Relaxed surfaces of PrPS (Pnma)

Miller indices refer to the conventional cell with roughly a = 5.6 Å, b = 5.6 Å, c = 17.3 Å. A slab's termination, or an adsorbate's site, needn't be the most stable one. Unless it was free, the lattice is the bulk crystal's, which may come from another functional.

A (101) slab (16 P, 16 Pr and 16 S atoms), relaxed in r2SCAN:
48
Lattice="5.5628 0 0 0 18.2163 0 0 0 25.0002" pbc="T T F"
S 1.391 4.391 7.914
S 4.172 13.514 8.004
Pr 4.172 4.998 8.132
Pr 1.391 14.161 8.268
S 4.172 2.246 8.7
P 3.055 7.938 8.798
P 5.289 7.938 8.798
P 3.043 16.948 8.808
P 5.301 16.948 8.808
Pr 1.391 1.577 8.918
S 1.391 11.428 8.878
Pr 4.172 10.761 9.048
Pr 1.391 5.807 10.55
Pr 4.172 14.969 10.728
P 0.261 17.722 10.823
P 2.521 17.722 10.823
S 4.172 5.09 10.859
P 0.257 8.531 10.871
P 2.524 8.531 10.871
S 1.391 14.271 11.002
S 1.391 2.965 11.393
S 4.172 12.118 11.52
Pr 4.172 2.176 11.634
Pr 1.391 11.352 11.796
Pr 4.172 6.864 13.204
Pr 1.391 16.04 13.366
S 1.391 6.098 13.48
S 4.172 15.251 13.607
S 4.172 3.945 13.998
P 3.038 9.685 14.129
P 5.306 9.685 14.129
S 1.391 13.126 14.141
P 3.042 0.494 14.177
P 5.302 0.494 14.177
Pr 1.391 3.247 14.272
Pr 4.172 12.409 14.451
Pr 1.391 7.456 15.952
S 4.172 6.788 16.123
Pr 4.172 16.64 16.082
P 0.262 1.269 16.192
P 2.52 1.269 16.192
P 0.273 10.278 16.202
P 2.508 10.278 16.202
S 1.391 15.97 16.3
Pr 4.172 4.055 16.732
Pr 1.391 13.218 16.868
S 1.391 4.702 16.996
S 4.172 13.825 17.086

A (001) slab (8 P, 8 Pr and 8 S atoms), relaxed in r2SCAN:
24
Lattice="5.5628 0 0 0 5.6379 0 0 0 30.785" pbc="T T F"
S 4.172 2.746 7.751
S 1.391 5.578 7.805
Pr 1.391 2.751 8.485
Pr 4.172 5.56 8.734
P 0.258 3.894 11.01
P 2.523 3.894 11.01
P 3.037 1.724 11.116
P 5.307 1.724 11.116
Pr 1.391 0.088 13.438
Pr 4.172 2.907 13.632
S 4.172 0.064 14.218
S 1.391 2.9 14.343
S 1.391 0.081 16.442
S 4.172 2.882 16.567
Pr 4.172 0.088 17.153
Pr 1.391 2.907 17.347
P 3.037 4.543 19.669
P 5.307 4.543 19.669
P 0.258 1.075 19.775
P 2.523 1.075 19.775
Pr 4.172 2.741 22.051
Pr 1.391 5.57 22.3
S 1.391 2.759 22.98
S 4.172 5.565 23.034

A (011) slab (16 P, 16 Pr and 16 S atoms), relaxed in r2SCAN with the first 24 atoms held:
48
Lattice="5.6379 0 0 0 18.1932 0 0 0 24.6408" pbc="T T F"
Pr 0.099 3.538 10.369
Pr 2.72 12.634 10.369
S 2.91 4.401 10.646
S 5.547 13.497 10.646
P 3.905 0.883 10.704
P 4.552 9.98 10.704
P 1.733 0.818 11.229
P 1.086 9.914 11.229
S 0.091 6.397 11.287
S 2.728 15.494 11.287
Pr 2.918 7.26 11.564
Pr 5.539 16.356 11.564
Pr 2.916 2.871 13.076
Pr 5.541 11.968 13.076
S 0.073 3.431 13.256
S 2.746 12.527 13.256
P 1.733 0.126 13.382
P 1.086 9.223 13.382
P 4.552 8.97 13.847
P 3.905 18.067 13.847
S 2.892 5.666 13.974
S 5.564 14.763 13.974
Pr 0.097 6.225 14.153
Pr 2.722 15.322 14.153
P 2.038 1.742 7.823
S 0.121 5.128 7.845
P 0.781 10.838 7.823
S 2.698 14.225 7.845
Pr 2.956 4.655 7.917
Pr 5.501 13.751 7.917
S 2.942 7.408 8.613
S 5.515 16.505 8.613
P 3.932 1.789 8.696
P 4.525 10.885 8.696
Pr 0.146 7.945 8.857
Pr 2.673 17.042 8.857
Pr 0.125 1.871 15.642
Pr 2.694 10.967 15.642
S 2.905 2.697 15.964
P 4.785 8.281 15.98
S 5.551 11.794 15.964
P 3.671 17.378 15.98
P 1.261 8.251 16.303
P 1.558 17.348 16.303
S 0.068 4.688 16.72
Pr 2.877 5.438 16.676
S 2.751 13.785 16.72
Pr 5.58 14.535 16.676

A (021) slab (32 P, 32 Pr and 32 S atoms), relaxed in r2SCAN with the first 36 atoms held:
96
Lattice="5.6379 0 0 0 35.0876 0 0 0 26.5604" pbc="T T F"
Pr 0.097 6.235 11.243
Pr 2.918 23.97 11.274
P 1.733 0.09 11.402
P 3.905 17.536 11.386
P 1.733 17.551 11.915
P 3.905 34.998 11.899
Pr 2.72 11.118 12.027
Pr 5.541 28.852 12.058
S 5.547 12.012 12.171
S 2.746 29.432 12.151
S 2.728 14.083 12.503
S 5.564 31.751 12.523
Pr 5.539 14.978 12.647
Pr 2.722 32.33 12.616
P 4.552 8.544 12.759
P 1.086 26.185 12.775
P 1.086 8.559 13.288
P 4.552 26.005 13.272
Pr 0.099 2.125 13.4
Pr 2.916 19.86 13.431
S 2.91 3.02 13.544
S 0.073 20.44 13.524
S 0.091 5.09 13.876
S 2.892 22.758 13.896
Pr 2.918 5.985 14.02
Pr 0.097 23.338 13.989
P 1.733 17.193 14.148
P 3.905 34.639 14.132
P 3.905 17.013 14.646
P 1.733 34.654 14.661
Pr 5.541 10.868 14.804
Pr 2.72 28.22 14.773
S 2.746 11.447 14.897
S 5.547 29.115 14.917
S 2.728 31.186 15.249
S 5.564 13.766 15.269
S 2.946 3.645 7.844
S 0.045 21.318 7.896
Pr 0.106 2.816 8.144
Pr 2.887 20.807 8.07
P 4.399 26.923 8.051
S 0.152 6.016 8.243
S 2.847 23.683 8.313
Pr 2.967 6.259 8.526
Pr 0.051 24.196 8.549
P 1.889 18.028 8.551
P 4.108 0.415 8.85
P 1.941 0.399 9.157
S 2.685 12.225 9.237
P 3.901 18.056 9.222
S 5.589 29.979 9.318
Pr 2.761 29.243 9.381
Pr 5.516 11.951 9.481
S 5.497 14.664 9.682
S 2.756 32.074 9.725
Pr 2.661 15.333 9.871
Pr 5.542 32.96 9.913
P 4.505 26.583 10.131
P 4.698 8.958 10.563
Pr 0.099 20.052 10.608
P 1.048 26.52 10.558
Pr 2.987 2.624 10.702
S 0.14 3.353 10.796
S 2.904 21.028 10.79
P 1.265 8.867 10.942
S 2.924 5.59 11.134
S 0.078 23.069 11.099
Pr 2.701 14.443 15.372
Pr 5.53 32.123 15.423
P 4.592 25.667 15.488
P 4.831 8.042 15.873
P 1.138 25.608 15.913
Pr 0.105 19.229 16.132
Pr 2.978 1.797 16.173
P 1.333 7.958 16.348
S 2.888 20.116 16.32
S 0.128 2.373 16.361
S 2.921 4.695 16.685
Pr 0.079 5.15 16.706
S 0.052 22.212 16.723
Pr 2.878 22.949 16.667
P 1.729 34.081 16.798
P 3.718 16.705 16.881
P 1.565 16.689 17.192
Pr 5.581 27.975 17.478
Pr 2.744 10.733 17.619
P 3.689 34.162 17.551
S 5.574 11.29 17.697
S 2.782 28.492 17.724
Pr 5.587 14.243 17.943
P 4.388 7.926 17.978
P 1.226 25.257 17.994
Pr 2.728 31.348 17.98
S 5.575 30.866 18.133
S 2.76 13.437 18.24
P 0.832 7.759 18.459

A (010) slab (16 P, 16 Pr and 16 S atoms), relaxed in r2SCAN with the first 24 atoms held:
48
Lattice="5.6379 0 0 0 17.3219 0 0 0 25.5548" pbc="T T F"
Pr 2.916 2.569 10.561
S 0.073 3.156 10.561
S 2.892 5.504 10.561
Pr 0.097 6.092 10.561
Pr 2.72 11.037 10.561
S 5.547 11.943 10.561
S 2.728 14.04 10.561
Pr 5.539 14.946 10.561
P 1.733 0.049 11.692
P 4.552 8.612 11.692
P 1.086 8.71 12.212
P 3.905 17.273 12.212
Pr 0.099 2.376 13.343
S 2.91 3.282 13.343
S 0.091 5.379 13.343
Pr 2.918 6.285 13.343
Pr 5.541 11.23 13.343
S 2.746 11.817 13.343
S 5.564 14.165 13.343
Pr 2.722 14.753 13.343
P 1.086 8.71 14.473
P 3.905 17.273 14.473
P 1.733 0.049 14.993
P 4.552 8.612 14.993
S 2.831 3.256 7.661
S 0.012 5.405 7.661
S 2.828 11.808 7.663
S 0.009 14.175 7.663
Pr 0.019 2.504 7.942
Pr 2.838 6.157 7.942
Pr 5.629 11.253 7.934
Pr 2.81 14.73 7.934
P 1.15 8.7 8.899
P 3.969 17.283 8.899
P 1.828 0.059 9.388
P 4.647 8.602 9.388
Pr 3.021 2.561 16.112
Pr 0.202 6.1 16.112
Pr 2.529 10.875 16.129
Pr 5.348 15.108 16.129
S 0.181 3.176 16.192
S 3 5.485 16.192
S 5.406 11.802 16.242
S 2.587 14.181 16.242
P 5.01 9.515 17.041
P 2.191 16.468 17.041
P 1.162 8.704 17.674
P 3.981 17.279 17.674

A (123) slab (40 P, 40 Pr and 40 S atoms), relaxed in r2SCAN with the first 48 atoms held:
120
Lattice="12.5733 0 0 -2.595 18.8692 0 0 0 27.9573" pbc="T T F"
P -0.859 8.189 11.812
P 4.13 17.713 11.773
Pr 9.519 5.752 12.04
S 5.737 2.39 12.146
Pr 8.044 15.222 12.12
S 4.308 11.851 12.206
Pr 12.047 1.669 12.445
S 3.209 5.04 12.36
S 1.78 14.501 12.419
Pr 10.572 11.138 12.526
P 8.376 8.702 12.753
P 0.792 18.046 12.792
S 9.512 2.997 13.234
P 2.319 8.887 13.181
P 7.308 18.231 13.22
Pr 0.702 6.07 13.262
S 8.051 12.463 13.308
Pr -0.769 15.538 13.341
Pr 3.23 2.341 13.514
S 6.984 5.416 13.547
Pr 1.759 11.81 13.593
S 5.523 14.883 13.621
P 5.131 18.518 13.635
P 0.142 8.993 13.674
P 6.658 9.178 14.102
P -0.926 18.703 14.063
Pr 4.463 6.742 14.329
S 0.681 3.379 14.436
Pr 2.987 16.211 14.41
S -0.748 12.84 14.495
S 10.726 6.029 14.649
Pr 6.991 2.658 14.735
S 9.297 15.49 14.709
Pr 5.516 12.128 14.815
P 3.32 9.691 15.043
P 10.904 0.166 15.082
P 4.847 0.351 15.51
S 4.455 3.986 15.524
P 9.837 9.876 15.471
Pr 8.22 7.059 15.552
S 2.995 13.453 15.598
Pr 6.748 16.528 15.631
Pr 10.748 3.331 15.804
S 1.927 6.406 15.837
P 2.67 0.638 15.925
Pr 9.276 12.799 15.883
S 0.467 15.872 15.911
P 7.659 9.982 15.964
S 0.67 2.997 7.693
S -0.809 12.447 7.794
P -2.242 16.45 7.954
P 4.609 16.52 8.733
Pr 10.915 4.041 8.797
P 0.2 6.896 8.784
Pr 0.63 0.5 8.917
P 10.664 7.014 8.894
Pr 9.41 13.446 8.872
S 4.545 3.196 8.992
Pr -0.885 9.882 9.053
S 3.082 12.64 9.068
P 2.582 16.732 9.21
P 4.183 7.409 9.597
Pr 2.181 4.477 9.654
Pr 0.72 13.896 9.687
P 9.361 16.488 9.747
S 10.758 1.325 9.78
S 9.296 10.798 9.877
S 8.336 4.06 9.989
S 6.878 13.475 10.073
Pr 4.486 0.655 10.34
Pr 3.047 10.056 10.403
P 5.757 17.149 10.449
P 0.96 7.88 10.575
Pr 5.78 5.058 10.845
S 1.95 1.902 10.94
P 7.4 7.917 10.922
Pr 4.314 14.397 10.947
P -0.162 17.272 10.873
S 0.488 11.363 11.02
S -0.484 4.4 11.236
Pr 8.366 1.414 11.276
Pr 6.861 10.818 11.346
S 10.631 13.885 11.274
P 5.207 8.036 11.404
P -2.302 17.609 11.397
P 9.142 0.789 16.295
P 1.705 10.17 16.528
Pr -0.642 7.722 16.558
Pr -2.158 17.275 16.606
S 8.127 4.345 16.77
S 6.735 13.853 16.765
S 5.705 6.977 16.947
S 4.238 16.483 17.022
Pr 1.886 3.627 17.146
Pr 0.435 13.317 17.187
P 5.792 1.149 17.429
P 10.485 10.739 17.429
P 12.328 1.265 17.567
P 5.047 10.703 17.609
S -0.564 5.083 17.846
Pr 3.258 7.917 17.777
Pr 1.701 17.528 17.88
S 10.51 14.505 17.95
P 10.242 1.572 18.122
S 9.554 7.497 18.097
S 8.08 16.886 18.161
Pr 5.483 4.342 18.26
P 2.894 10.846 18.335
Pr 4.191 13.843 18.299
P 4.119 1.669 18.692
Pr 5.714 18.003 18.835
Pr 7.108 8.515 18.886
P 8.696 11.054 18.929
Pr 9.47 4.936 19.034
S 3.082 5.461 19.05
S 1.736 14.905 19.086
P 6.435 11.411 19.234
Pr 7.946 14.232 19.199
S 7.108 5.862 20.133
S 5.63 15.497 20.167

A (123) slab (40 P, 40 Pr and 40 S atoms), relaxed in r2SCAN with the first 48 atoms held:
120
Lattice="12.5733 0 0 -2.595 18.8692 0 0 0 27.9573" pbc="T T F"
P -0.859 8.189 11.812
P 4.13 17.713 11.773
Pr 9.519 5.752 12.04
S 5.737 2.39 12.146
Pr 8.044 15.222 12.12
S 4.308 11.851 12.206
Pr 12.047 1.669 12.445
S 3.209 5.04 12.36
S 1.78 14.501 12.419
Pr 10.572 11.138 12.526
P 8.376 8.702 12.753
P 0.792 18.046 12.792
S 9.512 2.997 13.234
P 2.319 8.887 13.181
P 7.308 18.231 13.22
Pr 0.702 6.07 13.262
S 8.051 12.463 13.308
Pr -0.769 15.538 13.341
Pr 3.23 2.341 13.514
S 6.984 5.416 13.547
Pr 1.759 11.81 13.593
S 5.523 14.883 13.621
P 5.131 18.518 13.635
P 0.142 8.993 13.674
P 6.658 9.178 14.102
P -0.926 18.703 14.063
Pr 4.463 6.742 14.329
S 0.681 3.379 14.436
Pr 2.987 16.211 14.41
S -0.748 12.84 14.495
S 10.726 6.029 14.649
Pr 6.991 2.658 14.735
S 9.297 15.49 14.709
Pr 5.516 12.128 14.815
P 3.32 9.691 15.043
P 10.904 0.166 15.082
P 4.847 0.351 15.51
S 4.455 3.986 15.524
P 9.837 9.876 15.471
Pr 8.22 7.059 15.552
S 2.995 13.453 15.598
Pr 6.748 16.528 15.631
Pr 10.748 3.331 15.804
S 1.927 6.406 15.837
P 2.67 0.638 15.925
Pr 9.276 12.799 15.883
S 0.467 15.872 15.911
P 7.659 9.982 15.964
S 0.662 2.985 7.702
S -0.806 12.426 7.804
P -2.127 16.391 8.026
P 4.621 16.528 8.734
Pr 10.912 4.059 8.801
P 0.158 6.902 8.778
Pr 0.622 0.478 8.926
Pr 9.429 13.474 8.873
S 4.533 3.2 8.995
P 10.615 7.003 8.978
Pr -0.89 9.856 9.066
S 3.078 12.643 9.068
P 2.595 16.733 9.216
P 4.185 7.408 9.602
Pr 2.15 4.473 9.654
Pr 0.706 13.899 9.682
P 9.325 16.528 9.74
S 10.759 1.334 9.791
S 9.296 10.813 9.886
S 8.326 4.047 9.996
S 6.882 13.484 10.073
Pr 4.484 0.651 10.341
Pr 3.034 10.069 10.402
P 5.766 17.164 10.455
P 0.961 7.857 10.586
Pr 5.774 5.039 10.837
S 1.948 1.901 10.943
P 7.402 7.921 10.92
Pr 4.316 14.405 10.94
P -0.174 17.27 10.881
S 0.489 11.363 11.024
S -0.484 4.395 11.248
Pr 8.367 1.408 11.271
Pr 6.865 10.834 11.339
S 10.631 13.877 11.294
P 5.215 8.062 11.381
P -2.307 17.609 11.412
P 9.149 0.783 16.304
P 1.712 10.17 16.534
Pr -0.637 7.717 16.551
Pr -2.155 17.272 16.601
S 8.129 4.344 16.776
S 6.734 13.853 16.768
S 5.708 6.978 16.952
S 4.237 16.486 17.028
Pr 1.89 3.627 17.141
Pr 0.434 13.319 17.181
P 5.791 1.149 17.429
P 10.48 10.731 17.43
P 12.331 1.262 17.579
P 5.055 10.707 17.608
S -0.563 5.077 17.847
Pr 3.257 7.91 17.777
Pr 1.698 17.522 17.879
S 10.513 14.508 17.951
P 10.249 1.572 18.126
S 9.561 7.497 18.099
S 8.082 16.887 18.166
Pr 5.487 4.342 18.259
P 2.904 10.845 18.337
Pr 4.189 13.844 18.298
P 4.127 1.672 18.698
Pr 5.716 17.991 18.847
Pr 7.118 8.506 18.887
P 8.702 11.081 18.921
Pr 9.475 4.938 19.037
S 3.084 5.456 19.052
S 1.734 14.905 19.088
P 6.437 11.397 19.236
Pr 7.95 14.233 19.198
S 7.111 5.867 20.135
S 5.63 15.49 20.174

A (021) slab (32 P, 32 Pr and 32 S atoms), relaxed in r2SCAN with the first 36 atoms held:
96
Lattice="5.6379 0 0 0 35.0876 0 0 0 27.4046" pbc="T T F"
P 1.733 0.448 11.899
P 3.905 17.895 11.884
Pr 5.541 11.75 12.042
Pr 2.72 29.102 12.011
S 2.746 12.329 12.135
S 5.547 29.997 12.155
S 5.564 14.648 12.508
S 2.728 32.068 12.488
Pr 2.722 15.228 12.601
Pr 5.539 32.962 12.631
P 4.552 26.529 12.743
P 1.086 9.082 12.759
P 4.552 8.903 13.257
P 1.086 26.544 13.272
Pr 2.916 2.757 13.415
Pr 0.099 20.11 13.385
S 0.073 3.337 13.508
S 2.91 21.005 13.528
S 2.892 5.655 13.881
S 0.091 23.075 13.861
Pr 0.097 6.235 13.974
Pr 2.918 23.97 14.004
P 1.733 0.09 14.132
P 3.905 17.536 14.117
P 1.733 17.551 14.646
P 3.905 34.998 14.63
Pr 2.72 11.118 14.758
Pr 5.541 28.852 14.788
S 5.547 12.012 14.901
S 2.746 29.432 14.881
S 2.728 14.083 15.234
S 5.564 31.751 15.254
Pr 2.722 32.33 15.347
Pr 5.539 14.978 15.377
P 4.552 8.544 15.49
P 1.086 26.185 15.505
S 2.829 21.835 7.893
P 1.262 27.326 8.014
Pr 0.024 21.073 8.094
S 5.633 23.976 8.293
Pr 2.822 24.692 8.553
P 4.088 18.438 8.851
P 1.957 18.43 9.171
S 5.575 12.891 9.274
S 2.81 30.344 9.318
P 4.066 0.825 9.409
Pr 2.762 12.164 9.428
Pr 5.605 29.74 9.356
S 2.741 14.973 9.72
S 5.621 32.639 9.682
Pr 5.524 15.845 9.91
Pr 2.775 33.186 9.912
P 1.139 26.984 10.097
P 4.385 9.427 10.206
P 0.855 9.452 10.542
P 4.587 26.921 10.529
Pr 0.058 3.144 10.739
S 2.879 3.897 10.688
Pr 2.936 20.723 10.671
S 0.093 21.355 10.798
S 0.085 5.987 11.08
S 2.887 23.649 11.124
Pr 0.087 24.253 11.21
Pr 2.947 6.858 11.286
P 1.747 18.063 11.387
P 3.924 0.49 11.488
P 1.082 8.596 15.91
P 4.534 26.105 15.924
Pr 0.05 2.062 16.143
Pr 2.944 19.864 16.17
S 2.867 2.998 16.307
S 0.093 20.452 16.329
S 0.083 5.037 16.605
S 2.878 22.743 16.704
Pr 0.074 23.315 16.652
Pr 2.925 5.996 16.77
P 1.702 16.947 16.762
P 3.851 34.643 16.853
P 1.664 34.589 17.291
Pr 2.811 28.346 17.447
Pr 5.495 10.842 17.523
P 3.571 17.146 17.65
S 2.697 11.407 17.699
S 0.009 29.063 17.742
Pr 2.676 14.232 17.972
P 4.385 25.736 17.996
Pr 5.631 31.977 18.035
P 1.11 7.997 18.062
S 5.511 13.786 18.112
S 2.828 31.199 18.074
Pr 2.838 1.876 18.861
P 4.811 8.089 18.856
S 0.002 2.404 19.088
Pr 0.085 5.261 19.327
P 1.569 34.261 19.382
S 2.871 4.787 19.497

A (021) slab (32 P, 32 Pr and 32 S atoms), relaxed in r2SCAN with the first 36 atoms held:
96
Lattice="5.6379 0 0 0 35.0876 0 0 0 26.047" pbc="T T F"
S 2.892 5.655 11.15
S 0.091 23.075 11.13
Pr 0.097 6.235 11.243
Pr 2.918 23.97 11.274
P 1.733 0.09 11.402
P 3.905 17.536 11.386
P 1.733 17.551 11.915
P 3.905 34.998 11.899
Pr 2.72 11.118 12.027
Pr 5.541 28.852 12.058
S 5.547 12.012 12.171
S 2.746 29.432 12.151
S 2.728 14.083 12.503
S 5.564 31.751 12.523
Pr 5.539 14.978 12.647
Pr 2.722 32.33 12.616
P 4.552 8.544 12.759
P 1.086 26.185 12.775
P 1.086 8.559 13.288
P 4.552 26.005 13.272
Pr 0.099 2.125 13.4
Pr 2.916 19.86 13.431
S 2.91 3.02 13.544
S 0.073 20.44 13.524
S 0.091 5.09 13.876
S 2.892 22.758 13.896
Pr 2.918 5.985 14.02
Pr 0.097 23.338 13.989
P 1.733 17.193 14.148
P 3.905 34.639 14.132
P 3.905 17.013 14.646
P 1.733 34.654 14.661
Pr 5.541 10.868 14.804
Pr 2.72 28.22 14.773
S 2.746 11.447 14.897
S 5.547 29.115 14.917
S 2.837 3.848 7.909
S 0.076 21.324 7.911
P 1.269 9.339 8.042
Pr 0.03 3.078 8.107
Pr 2.922 20.849 8.055
P 4.41 26.935 8.051
S 0.006 5.984 8.314
S 2.859 23.702 8.315
P 1.989 18.001 8.454
Pr 2.836 6.695 8.579
Pr 0.06 24.224 8.568
P 4.078 0.457 8.862
P 1.946 0.45 9.181
S 2.761 12.346 9.326
P 3.909 18.131 9.265
S 5.582 29.992 9.329
Pr 5.566 11.768 9.378
Pr 2.761 29.245 9.379
S 5.545 14.633 9.7
S 2.741 32.084 9.725
Pr 2.691 15.226 9.866
Pr 5.521 32.97 9.923
P 1.127 8.975 10.112
P 4.498 26.584 10.133
P 4.581 8.92 10.547
Pr 0.11 20.087 10.625
P 1.045 26.525 10.558
Pr 2.94 2.73 10.686
S 0.098 3.357 10.812
S 2.914 21.039 10.785
S 5.54 13.745 15.235
S 2.724 31.151 15.262
Pr 2.697 14.373 15.361
Pr 5.528 32.103 15.422
P 1.057 8.183 15.5
P 4.593 25.665 15.489
P 4.511 8.128 15.935
P 1.14 25.606 15.914
Pr 0.117 19.221 16.124
Pr 2.947 1.876 16.182
S 0.093 2.47 16.347
S 2.897 20.106 16.322
S 2.877 4.757 16.721
Pr 0.072 5.335 16.669
S 0.055 22.198 16.718
Pr 2.877 22.945 16.668
P 1.729 34.059 16.782
P 3.692 16.653 16.866
P 1.56 16.646 17.185
Pr 2.802 10.408 17.468
Pr 5.578 27.966 17.479
P 3.649 34.189 17.594
S 5.632 11.119 17.733
S 2.779 28.488 17.732
Pr 5.608 14.025 17.94
P 4.369 7.763 18.005
P 1.228 25.256 17.996
Pr 2.716 31.341 17.992
S 2.801 13.255 18.138
S 5.562 30.866 18.136

A (010) slab (16 P, 16 Pr and 16 S atoms), relaxed in r2SCAN:
48
Lattice="5.6379 0 0 0 17.3219 0 0 0 26.1656" pbc="T T F"
P 4.374 8.681 8.025
P 1.555 17.302 8.025
S 5.547 3.158 8.785
S 2.728 5.503 8.785
S 0.087 11.904 8.836
S 2.906 14.079 8.836
Pr 2.759 2.597 8.934
Pr 5.578 6.064 8.934
Pr 2.883 11.166 9.01
Pr 0.064 14.817 9.01
P 4.504 8.699 10.136
P 1.685 17.284 10.136
P 1.052 8.674 10.585
P 3.871 17.309 10.585
Pr 5.611 2.372 11.633
S 2.778 3.277 11.649
S 5.597 5.384 11.649
Pr 2.792 6.289 11.633
Pr 5.636 11.22 11.698
S 2.835 11.822 11.729
S 0.016 14.16 11.729
Pr 2.817 14.763 11.698
P 1.093 8.668 12.837
P 3.912 17.315 12.837
P 1.725 0.007 13.329
P 4.544 8.654 13.329
S 5.622 3.161 14.437
S 2.803 5.499 14.437
Pr 2.821 2.559 14.467
Pr 0.002 6.102 14.467
Pr 2.846 11.032 14.533
S 0.041 11.937 14.516
S 2.86 14.045 14.516
Pr 0.027 14.95 14.533
P 1.767 0.013 15.581
P 4.586 8.648 15.581
P 3.953 0.038 16.03
P 1.134 8.623 16.03
Pr 5.573 2.505 17.156
Pr 2.755 6.156 17.156
Pr 0.06 11.258 17.232
Pr 2.879 14.725 17.232
S 2.732 3.243 17.33
S 5.551 5.418 17.33
S 2.91 11.819 17.38
S 0.091 14.164 17.38
P 4.083 0.02 18.141
P 1.264 8.641 18.141

A (213) slab (40 P, 40 Pr and 40 S atoms), relaxed in r2SCAN:
120
Lattice="12.4725 0 0 2.4135 18.8932 0 0 0 28.6082" pbc="T T F"
S 2.298 17.937 8.022
S 13.448 8.107 8.059
P 1.655 4.068 8.62
P 14.037 13.925 8.892
Pr 12.495 16.765 9.087
S 6.202 17.4 9.192
Pr 11.227 7.009 9.317
Pr 13.464 10.563 9.297
Pr 12.325 1.625 9.41
P 3.767 3.863 9.406
S 5.002 7.909 9.405
P 5.116 13.272 9.472
P 3.161 12.708 9.616
P 12.12 13.253 9.722
Pr 3.743 16.363 9.817
Pr 2.554 6.601 10.018
S 9.887 0.403 10.104
P 10.424 3.866 10.236
S 9.875 16.673 10.164
S 11.13 9.626 10.281
S 8.651 7.196 10.385
Pr 3.612 1.036 10.541
P 2.006 3.58 10.735
Pr 4.87 10.393 10.711
P 8.321 3.499 11.034
P 9.08 12.703 11.128
Pr 7.401 15.675 11.098
Pr 6.196 6.06 11.248
S 3.57 18.836 11.295
S 2.369 9.319 11.386
Pr 7.479 0.453 11.515
S 13.67 16.249 11.499
S 12.511 6.708 11.677
Pr 8.725 9.773 11.688
P 12.592 12.538 11.788
P 11.634 3.092 11.886
P 7.11 12.301 12.127
P 5.395 2.892 12.328
Pr 11.055 15.09 12.273
S 7.36 18.219 12.411
S 4.816 15.597 12.467
Pr 9.91 5.552 12.553
S 6.186 8.684 12.581
S 3.683 6.19 12.724
P 10.56 12.189 12.734
Pr 11.115 0.185 12.776
Pr 12.419 9.502 12.93
P 8.92 2.59 12.98
P 3.386 2.456 13.327
Pr 1.217 4.796 13.502
P 4.157 11.726 13.507
Pr 2.344 14.448 13.453
S 11.061 17.769 13.512
S 9.931 8.301 13.738
S 8.601 15.283 13.763
P 6.836 2.16 13.854
S 7.413 5.778 13.944
Pr 4.828 18.315 13.856
Pr 3.665 8.782 14.032
P 7.635 11.55 14.154
P 2.154 11.359 14.454
Pr 6.124 14.127 14.576
S 2.376 17.131 14.664
P 0.54 1.856 14.755
Pr 4.961 4.594 14.752
S 1.188 7.626 14.845
S 12.331 14.608 14.871
S 11.2 5.14 15.096
P 5.632 11.183 15.101
Pr 8.572 18.113 15.107
Pr 7.445 8.461 15.155
P 3.989 1.56 15.282
P 10.928 1.426 15.629
Pr 9.842 13.407 15.678
Pr 8.734 3.831 15.832
P 11.702 10.72 15.874
S 6.106 16.719 15.884
S 3.603 14.226 16.027
S 4.973 7.312 16.141
Pr 12.352 17.358 16.056
S 2.43 4.69 16.197
P 1.981 1.124 16.28
Pr 11.206 7.82 16.336
P 2.679 10.608 16.482
P 8.214 0.924 16.722
P 9.67 10.371 16.82
Pr 13.536 13.137 16.92
S 9.75 16.202 16.931
Pr 12.369 3.563 17.094
S 8.592 6.66 17.109
S 7.42 13.59 17.223
S 6.219 4.074 17.313
Pr 3.593 16.849 17.36
Pr 2.388 7.235 17.51
P 13.182 10.207 17.48
P 11.527 0.517 17.575
P 5.369 0.435 17.873
Pr 4.919 12.516 17.897
Pr 3.764 2.98 18.067
S 13.61 15.713 18.223
S 11.131 13.283 18.327
P 9.424 0.15 18.373
S 12.387 6.236 18.444
S 9.961 3.613 18.504
Pr 7.235 16.308 18.591
Pr 6.046 6.546 18.791
P 10.142 9.656 18.886
P 6.628 10.201 18.992
P 4.673 9.637 19.137
P 3.609 0.153 19.202
Pr 7.523 2.391 19.199
S 4.787 15 19.203
Pr 8.798 12.346 19.311
Pr 11.035 15.9 19.291
S 3.587 5.509 19.416
Pr 9.766 6.144 19.521
P 8.225 8.984 19.716
P 8.134 18.841 19.988
S 8.813 14.802 20.549
S 7.491 4.972 20.587
